Relaxed point defects in Be2CdSe3 (Cmc21)

Each is one defect in a periodic cell, named by the atoms that it adds and removes. Nearby atoms may have rearranged, and its site needn't be the most stable one. Unless it was free, the lattice is the bulk crystal's, which may come from another functional.

Li in place of one Be atom (Be23Cd12LiSe36, charge +1), relaxed in r2SCAN:
72
Lattice="-11.5922 0 0 -5.7961 10.0524 0 0 0 -12.5812" pbc="T T T"
Cd -5.95 2.211 -12.567
Be -3.797 5.55 -12.564
Cd -5.682 8.78 -12.575
Cd -11.593 5.573 -12.549
Be -13.635 8.844 -12.547
Be -9.601 9.02 -12.53
Be -2.51 2.462 -12.426
Li -9.148 2.79 -12.326
Se -2.19 2.333 -10.311
Se -8.003 5.731 -10.344
Se -3.612 5.696 -10.329
Se -13.816 9.052 -10.329
Se -9.41 9.082 -10.311
Se -9.373 2.398 -10.064
Se -5.836 1.899 -9.967
Se -5.815 8.611 -9.967
Se -11.609 5.261 -9.945
Cd -11.606 7.87 -9.451
Be -3.827 1.049 -9.413
Cd -11.538 1.141 -9.438
Be -13.606 4.416 -9.424
Cd -5.826 4.527 -9.448
Be -15.406 7.741 -9.435
Be -7.818 7.766 -9.44
Be -7.819 1.054 -9.347
Be -9.588 4.444 -9.338
Se -3.634 1.001 -7.167
Se -13.814 4.293 -7.187
Se -15.201 7.656 -7.197
Se -8.006 7.7 -7.2
Se -7.997 0.941 -7.131
Se -9.41 4.392 -7.125
Se -11.594 1.429 -6.804
Se -5.81 4.773 -6.821
Se -11.585 8.132 -6.828
Cd -5.833 2.178 -6.277
Be -9.581 2.309 -6.313
Be -2.001 2.269 -6.277
Cd -11.647 5.534 -6.332
Be -3.806 5.602 -6.311
Be -7.791 5.683 -6.291
Be -13.593 8.946 -6.303
Cd -5.8 8.859 -6.344
Be -9.597 8.994 -6.297
Se -9.336 2.454 -4.084
Se -3.6 5.672 -4.058
Se -7.971 5.789 -4.066
Se -13.79 9 -4.074
Se -2.165 2.317 -3.996
Se -9.394 9.096 -4.037
Se -11.633 5.268 -3.711
Se -5.775 8.594 -3.709
Se -5.829 1.918 -3.613
Be -7.844 1.02 -3.307
Cd -11.492 1.148 -3.33
Be -3.821 1.063 -3.153
Be -13.599 4.382 -3.172
Be -9.588 4.531 -3.205
Cd -5.825 4.551 -3.187
Be -15.386 7.7 -3.174
Be -7.783 7.824 -3.151
Cd -11.568 7.852 -3.192
Se -8.238 0.772 -1.039
Se -9.405 4.686 -1.029
Se -3.702 1.015 -0.874
Se -13.74 4.279 -0.892
Se -15.152 7.534 -0.921
Se -7.937 7.847 -0.886
Se -10.631 1.158 -0.737
Se -11.598 8.193 -0.552
Se -5.829 4.781 -0.542
Be -7.803 5.792 -0.033

Li in place of one Be atom (Be47Cd24LiSe72, charge -1), relaxed in r2SCAN:
144
Lattice="11.5922 6.7016 -6.2906 11.5922 -6.7016 6.2906 0 -13.4032 -6.2906" pbc="T T T"
Se 11.583 -8.121 -9.958
Se 11.59 -1.444 -9.957
Cd 11.613 -5.501 -9.485
Be 9.588 -8.985 -9.434
Be 13.592 -8.974 -9.439
Se 7.99 -12.421 -7.176
Se 15.149 -12.424 -7.188
Se 19.492 -12.437 -7.185
Se 9.379 -9.08 -7.18
Se 13.786 -9.067 -7.177
Se 7.996 -5.726 -7.174
Se 9.382 -2.378 -7.175
Se 15.196 -5.735 -7.12
Se 13.786 -2.353 -7.119
Se 11.58 -11.981 -6.825
Se 5.786 -8.631 -6.811
Se 17.385 -8.63 -6.821
Se 11.587 -5.281 -6.818
Se 11.589 1.422 -6.827
Cd 5.742 -11.257 -6.313
Cd 17.33 -11.228 -6.308
Be 21.102 -11.17 -6.309
Li 2.003 -11.12 -6.275
Be 9.58 -11.123 -6.282
Be 13.571 -11.11 -6.285
Cd 11.575 -7.882 -6.323
Be 7.784 -7.775 -6.289
Be 15.388 -7.778 -6.263
Be 19.392 -7.774 -6.293
Be 3.776 -7.717 -6.318
Cd 5.815 -4.513 -6.296
Cd 17.397 -4.531 -6.302
Be 9.594 -4.425 -6.282
Be 13.587 -4.42 -6.272
Cd 11.569 -1.175 -6.3
Be 7.799 -1.062 -6.283
Be 15.386 -1.06 -6.263
Be 9.588 2.281 -6.286
Be 13.59 2.287 -6.293
Cd 11.565 5.519 -6.314
Se 15.198 -14.362 -4.056
Se 3.588 -14.37 -4.038
Se 7.987 -14.385 -4.029
Se 19.581 -14.387 -4.035
Se 9.387 -11.039 -4.028
Se 13.777 -11.032 -4.033
Se 20.963 -11.045 -4.034
Se 3.577 -7.68 -4.035
Se 7.99 -7.684 -4.034
Se 15.178 -7.689 -4.017
Se 19.593 -7.686 -4.037
Se 9.387 -4.338 -4.03
Se 13.788 -4.335 -4.021
Se 7.998 -0.981 -4.03
Se 15.181 -0.985 -4.016
Se 9.389 2.369 -4.033
Se 13.791 2.376 -4.038
Se 2.233 -11.018 -3.88
Se 11.572 -14.829 -3.698
Se 5.79 -11.479 -3.66
Se 17.385 -11.467 -3.677
Se 11.58 -8.12 -3.68
Se 5.793 -4.775 -3.666
Se 17.385 -4.78 -3.665
Se 11.585 -1.421 -3.665
Se 5.809 1.934 -3.709
Se 17.373 1.931 -3.678
Cd 5.778 -15.565 -3.171
Cd 17.381 -15.574 -3.155
Cd 11.585 -12.242 -3.15
Cd 5.78 -8.871 -3.174
Cd 17.396 -8.868 -3.169
Cd 11.589 -5.522 -3.161
Cd 5.794 -2.165 -3.154
Cd 17.398 -2.17 -3.172
Cd 11.595 1.191 -3.168
Be 9.576 -15.698 -3.143
Be 13.599 -15.642 -3.15
Be 3.782 -12.329 -3.074
Be 7.786 -12.337 -3.14
Be 15.386 -12.321 -3.144
Be 19.385 -12.341 -3.138
Be 2.007 -9.004 -3.074
Be 9.582 -8.99 -3.144
Be 13.575 -8.99 -3.136
Be 21.18 -9.002 -3.142
Be 3.788 -5.647 -3.147
Be 7.792 -5.642 -3.137
Be 15.379 -5.64 -3.129
Be 19.39 -5.643 -3.144
Be 9.584 -2.291 -3.136
Be 13.585 -2.292 -3.127
Be 7.792 1.068 -3.137
Be 15.377 1.068 -3.142
Se 13.812 -15.636 -0.963
Se 3.683 0.866 -0.968
Se 9.37 -15.794 -0.892
Se 8 -12.425 -0.887
Se 15.212 -12.365 -0.892
Se 9.39 -9.087 -0.892
Se 13.771 -9.067 -0.888
Se 3.584 -5.731 -0.891
Se 8.01 -5.738 -0.887
Se 15.175 -5.73 -0.882
Se 19.593 -5.727 -0.894
Se 2.191 -2.376 -0.889
Se 9.384 -2.379 -0.889
Se 13.787 -2.371 -0.879
Se 20.956 -2.389 -0.89
Se 11.437 -18.735 -0.524
Se 11.589 -11.998 -0.513
Se 5.792 -8.63 -0.528
Se 17.394 -8.619 -0.534
Se 11.591 -5.281 -0.523
Se 5.827 -1.993 -0.521
Se 17.373 -1.943 -0.538
Cd 11.603 -14.637 -0.028
Be 9.598 -11.128 0.011
Be 13.586 -11.115 0.004
Cd 11.572 -7.881 -0.009
Be 7.8 -7.782 -0.002
Be 15.381 -7.78 -0.003
Cd 5.797 -4.582 -0.021
Cd 17.382 -4.544 -0.043
Be 9.59 -4.419 0.015
Be 13.59 -4.417 0.029
Cd 11.579 -1.182 -0.033
Be 3.836 -1.096 -0.025
Be 7.797 -1.069 0.006
Be 15.385 -1.06 -0.002
Be 19.367 -1.077 0.002
Se 7.998 -7.685 2.248
Se 15.184 -7.709 2.234
Se 9.389 -11.034 2.262
Se 13.783 -11.037 2.259
Se 9.376 -4.342 2.258
Se 13.804 -4.329 2.268
Se 11.585 -8.121 2.617
Cd 11.589 -12.245 3.117
Be 15.425 -5.673 3.138
Be 7.774 -5.642 3.147
Be 9.591 -8.987 3.156
Be 13.581 -8.994 3.151
Cd 11.596 -5.504 3.172

Li in place of one Be atom (Be47Cd24LiSe72, atomic moments summing to 0.7 μB), relaxed in r2SCAN:
144
Lattice="11.5922 6.7016 -6.2906 11.5922 -6.7016 6.2906 0 -13.4032 -6.2906" pbc="T T T"
Se 11.583 -8.118 -9.963
Se 11.592 -1.446 -9.96
Cd 11.615 -5.501 -9.478
Be 9.593 -8.985 -9.429
Be 13.59 -8.973 -9.432
Se 7.992 -12.425 -7.178
Se 15.15 -12.425 -7.187
Se 19.492 -12.438 -7.185
Se 9.378 -9.083 -7.178
Se 13.788 -9.068 -7.176
Se 7.997 -5.729 -7.173
Se 9.382 -2.379 -7.173
Se 15.198 -5.737 -7.12
Se 13.787 -2.351 -7.116
Se 11.581 -11.984 -6.822
Se 5.789 -8.633 -6.816
Se 17.386 -8.633 -6.822
Se 11.589 -5.281 -6.815
Se 11.588 1.422 -6.825
Cd 5.761 -11.251 -6.306
Cd 17.328 -11.23 -6.304
Be 21.098 -11.176 -6.303
Li 1.984 -11.126 -6.259
Be 9.58 -11.128 -6.279
Be 13.57 -11.113 -6.282
Cd 11.575 -7.883 -6.32
Be 7.784 -7.776 -6.284
Be 15.386 -7.783 -6.258
Be 19.387 -7.775 -6.284
Be 3.784 -7.729 -6.301
Cd 5.815 -4.519 -6.298
Cd 17.397 -4.533 -6.299
Be 9.592 -4.427 -6.28
Be 13.586 -4.421 -6.267
Cd 11.566 -1.175 -6.296
Be 7.796 -1.065 -6.278
Be 15.386 -1.063 -6.256
Be 9.584 2.277 -6.283
Be 13.584 2.285 -6.286
Cd 11.559 5.513 -6.314
Se 15.201 -14.362 -4.054
Se 3.585 -14.367 -4.031
Se 7.991 -14.386 -4.026
Se 19.584 -14.388 -4.035
Se 9.389 -11.037 -4.028
Se 13.778 -11.032 -4.031
Se 20.967 -11.049 -4.034
Se 3.582 -7.682 -4.028
Se 7.991 -7.685 -4.032
Se 15.177 -7.69 -4.015
Se 19.596 -7.689 -4.032
Se 9.386 -4.339 -4.03
Se 13.789 -4.336 -4.021
Se 7.998 -0.983 -4.026
Se 15.18 -0.982 -4.014
Se 9.39 2.37 -4.033
Se 13.789 2.378 -4.036
Se 2.234 -11.017 -3.879
Se 11.574 -14.829 -3.696
Se 5.793 -11.478 -3.662
Se 17.387 -11.469 -3.674
Se 11.58 -8.121 -3.678
Se 5.793 -4.776 -3.667
Se 17.385 -4.781 -3.663
Se 11.585 -1.421 -3.662
Se 5.814 1.936 -3.71
Se 17.373 1.933 -3.68
Cd 5.783 -15.565 -3.17
Be 13.607 -15.64 -3.155
Cd 17.384 -15.574 -3.159
Cd 11.586 -12.24 -3.155
Cd 5.786 -8.874 -3.172
Cd 17.396 -8.869 -3.167
Cd 11.59 -5.521 -3.16
Cd 5.795 -2.168 -3.157
Cd 17.397 -2.171 -3.173
Cd 11.596 1.19 -3.168
Be 9.583 -15.702 -3.137
Be 3.792 -12.325 -3.067
Be 7.792 -12.334 -3.137
Be 15.389 -12.32 -3.142
Be 19.389 -12.341 -3.134
Be 2.013 -8.999 -3.065
Be 9.587 -8.99 -3.137
Be 13.577 -8.988 -3.131
Be 21.185 -9.006 -3.138
Be 3.792 -5.643 -3.14
Be 7.795 -5.64 -3.133
Be 15.382 -5.64 -3.125
Be 19.393 -5.642 -3.141
Be 9.588 -2.294 -3.131
Be 13.587 -2.292 -3.124
Be 7.798 1.07 -3.137
Be 15.379 1.071 -3.138
Se 13.816 -15.634 -0.966
Se 3.699 0.879 -0.968
Se 9.371 -15.795 -0.89
Se 7.999 -12.429 -0.888
Se 15.206 -12.376 -0.891
Se 9.39 -9.089 -0.886
Se 13.774 -9.074 -0.885
Se 3.585 -5.729 -0.888
Se 8.003 -5.736 -0.886
Se 15.173 -5.734 -0.879
Se 19.593 -5.73 -0.893
Se 2.186 -2.373 -0.886
Se 9.379 -2.379 -0.885
Se 13.789 -2.372 -0.877
Se 20.954 -2.389 -0.89
Se 11.437 -18.739 -0.536
Se 11.591 -12.004 -0.517
Se 5.792 -8.632 -0.53
Se 17.393 -8.624 -0.533
Se 11.589 -5.282 -0.519
Se 5.815 -1.97 -0.525
Se 17.373 -1.947 -0.539
Cd 11.593 -14.637 -0.022
Be 9.593 -11.136 0.015
Be 13.581 -11.123 0.012
Cd 11.573 -7.881 -0.012
Be 7.793 -7.783 0.006
Be 15.38 -7.786 0.002
Cd 5.792 -4.569 -0.023
Cd 17.38 -4.547 -0.045
Be 9.584 -4.423 0.017
Be 13.587 -4.419 0.031
Cd 11.578 -1.186 -0.035
Be 3.81 -1.097 -0.004
Be 7.791 -1.067 0.014
Be 15.386 -1.064 0
Be 19.362 -1.079 0.004
Se 15.183 -7.708 2.239
Se 9.392 -11.036 2.262
Se 13.785 -11.036 2.263
Se 7.999 -7.684 2.251
Se 9.376 -4.342 2.257
Se 13.802 -4.332 2.271
Se 11.585 -8.122 2.614
Cd 11.593 -12.242 3.122
Be 15.437 -5.668 3.137
Be 7.778 -5.638 3.15
Be 9.593 -8.989 3.159
Be 13.582 -8.989 3.156
Cd 11.592 -5.511 3.16
